Relaxed structures from a DFT study of the Σ9 (221)[1-10] symmetric tilt grain boundary in bcc Nb

They can include metastable forms and reference structures, such as a clean host or a free molecule. Learned potentials proposed many of the starting structures, and made any amorphous part.

One form of the boundary (Nb52), relaxed in r2SCAN:
{"group": "Cmcm", "cell": {"a": 4.672, "b": 14.015, "c": 28.809}, "sites": [["Nb", "4b", 0, 0.5, 0], ["Nb", "4c", 0, 0.0433, 0.25], ["Nb", "4c", 0, 0.1765, 0.75], ["Nb", "4c", 0, 0.4323, 0.25], ["Nb", "8f", 0, 0.0074, 0.667], ["Nb", "8f", 0, 0.0575, 0.576], ["Nb", "8f", 0, 0.111, 0.0188], ["Nb", "8f", 0, 0.1651, 0.113], ["Nb", "8f", 0, 0.2233, 0.2043], ["Nb", "8f", 0, 0.225, 0.6358], ["Nb", "8f", 0, 0.278, 0.5373], ["Nb", "8f", 0, 0.3302, 0.0584], ["Nb", "8f", 0, 0.3846, 0.1533], ["Nb", "8f", 0, 0.388, 0.6934], ["Nb", "8f", 0, 0.4455, 0.596]]}

One form of the boundary (Nb90), relaxed in r2SCAN:
90
Lattice="9.3435 0 0 2.3359 7.0076 0 0 0 25.0086" pbc="T T T"
Nb 9.318 5.853 0.435
Nb 4.706 5.873 0.485
Nb 2.378 4.249 1.067
Nb 6.979 4.298 1.054
Nb 4.68 2.734 1.638
Nb 9.336 2.761 1.605
Nb 6.987 1.269 2.335
Nb 2.334 1.158 2.576
Nb 2.262 6.598 2.572
Nb 7.07 6.619 2.646
Nb 9.401 4.988 3.123
Nb 4.601 5.099 3.194
Nb 2.36 3.743 3.95
Nb 6.985 3.949 4.026
Nb 9.22 1.992 4.205
Nb 4.753 1.973 4.333
Nb 5.831 6.565 5.143
Nb 8.906 6.557 5.066
Nb 2.727 6.546 5.211
Nb 2.257 1.922 5.932
Nb 7.094 2.064 6.025
Nb 4.645 3.905 6.233
Nb 9.379 3.729 6.349
Nb 7.099 5.091 7.074
Nb 2.272 4.961 7.158
Nb 4.699 1.18 7.644
Nb 4.616 6.588 7.631
Nb 9.432 6.621 7.674
Nb 9.351 1.218 7.988
Nb 2.351 2.706 8.648
Nb 7.009 2.746 8.664
Nb 4.698 4.253 9.194
Nb 9.321 4.263 9.236
Nb 2.34 5.837 9.839
Nb 7.008 5.866 9.777
Nb 2.349 0.412 10.269
Nb 7.004 0.413 10.301
Nb 4.676 1.936 10.762
Nb 9.34 1.959 10.824
Nb 2.338 3.502 11.397
Nb 6.999 3.498 11.382
Nb 4.688 5.03 11.961
Nb 9.331 5.073 12.009
Nb 2.341 6.59 12.5
Nb 7.004 6.577 12.477
Nb 2.361 1.154 12.94
Nb 6.974 1.135 12.99
Nb 4.7 2.709 13.558
Nb 9.302 2.759 13.571
Nb 2.344 4.246 14.109
Nb 6.999 4.274 14.143
Nb 4.693 5.739 14.839
Nb 4.61 0.388 15.15
Nb 9.417 0.41 15.076
Nb 9.345 5.85 15.081
Nb 2.278 2.02 15.627
Nb 7.078 1.909 15.698
Nb 4.694 3.059 16.531
Nb 9.319 3.265 16.455
Nb 2.46 5.016 16.709
Nb 6.926 5.034 16.838
Nb 5.849 0.443 17.647
Nb 2.773 0.45 17.571
Nb 8.953 0.461 17.716
Nb 9.422 5.086 18.436
Nb 4.585 4.944 18.529
Nb 7.034 3.103 18.737
Nb 2.3 3.279 18.854
Nb 4.581 1.916 19.578
Nb 9.407 2.047 19.662
Nb 7.063 0.42 20.136
Nb 6.98 5.828 20.148
Nb 2.248 0.387 20.179
Nb 2.328 5.789 20.493
Nb 4.67 4.262 21.168
Nb 9.328 4.302 21.153
Nb 2.359 2.744 21.74
Nb 6.982 2.755 21.699
Nb 4.671 1.141 22.281
Nb 9.339 1.171 22.343
Nb 4.675 6.594 22.806
Nb 9.331 6.595 22.774
Nb 2.339 5.048 23.329
Nb 7.003 5.072 23.267
Nb 4.68 3.509 23.886
Nb 9.341 3.505 23.902
Nb 2.349 1.935 24.513
Nb 6.991 1.978 24.465
Nb 4.676 0.431 24.981
Nb 9.339 0.418 25.004

One form of the boundary (Nb52), relaxed in r2SCAN:
{"group": "C222_1", "cell": {"a": 4.672, "b": 14.015, "c": 28.853}, "sites": [["Nb", "4b", 0, 0.2367, 0.25], ["Nb", "4b", 0, 0.372, 0.75], ["Nb", "8c", 0.0505, 0.1971, 0.8126], ["Nb", "8c", 0.0545, 0.1959, 0.1595], ["Nb", "8c", 0.0572, 0.4154, 0.8563], ["Nb", "8c", 0.0584, 0.2502, 0.914], ["Nb", "8c", 0.0587, 0.1389, 0.0664], ["Nb", "8c", 0.0605, 0.3042, 0.0105], ["Nb", "8c", 0.0608, 0.4722, 0.9525], ["Nb", "8c", 0.0616, 0.0838, 0.9716], ["Nb", "8c", 0.0645, 0.359, 0.1059], ["Nb", "8c", 0.0651, 0.0314, 0.8785], ["Nb", "8c", 0.0705, 0.0226, 0.2078], ["Nb", "8c", 0.0745, 0.415, 0.202]]}

The cleaved cell (Nb52), relaxed in r2SCAN:
52
Lattice="4.6718 0 0 -2.3359 7.0076 0 0 0 41.8088" pbc="T T F"
Nb 2.338 6.325 7.192
Nb 2.338 0.856 7.512
Nb 0.002 2.334 7.975
Nb 2.338 3.885 8.509
Nb 0.002 5.45 8.954
Nb 0.002 0.01 9.654
Nb 2.338 1.569 10.147
Nb 0.002 3.132 10.674
Nb 2.338 4.669 11.226
Nb 0.002 6.182 11.81
Nb 0.002 0.758 12.314
Nb 2.338 2.321 12.855
Nb 0.002 3.853 13.446
Nb 2.338 5.435 13.968
Nb 0.002 7.003 14.541
Nb 0.002 1.552 15.081
Nb 2.338 3.12 15.628
Nb 0.002 4.647 16.206
Nb 2.338 6.214 16.723
Nb 2.338 0.784 17.309
Nb 0.002 2.335 17.786
Nb 2.338 3.877 18.45
Nb 0.002 5.415 18.953
Nb 2.338 6.924 19.343
Nb 2.338 1.603 20.116
Nb 0.002 3.167 20.425
Nb 0.002 0.648 21.739
Nb 2.338 4.573 21.724
Nb 0.002 6.099 21.731
Nb 0.002 3.175 23.049
Nb 2.338 1.617 23.348
Nb 2.338 6.938 24.14
Nb 0.002 5.43 24.525
Nb 2.338 3.891 25.022
Nb 0.002 2.354 25.681
Nb 2.338 0.803 26.156
Nb 2.338 6.231 26.748
Nb 0.002 4.658 27.261
Nb 2.338 3.123 27.858
Nb 0.002 1.55 28.394
Nb 2.338 0.017 28.958
Nb 2.338 5.46 29.501
Nb 0.002 3.874 30.002
Nb 2.338 2.368 30.598
Nb 0.002 0.826 31.145
Nb 0.002 6.273 31.666
Nb 2.338 4.713 32.156
Nb 0.002 3.14 32.865
Nb 2.338 1.58 33.315
Nb 0.002 0.031 33.847
Nb 0.002 5.559 34.302
Nb 2.338 4.022 34.617
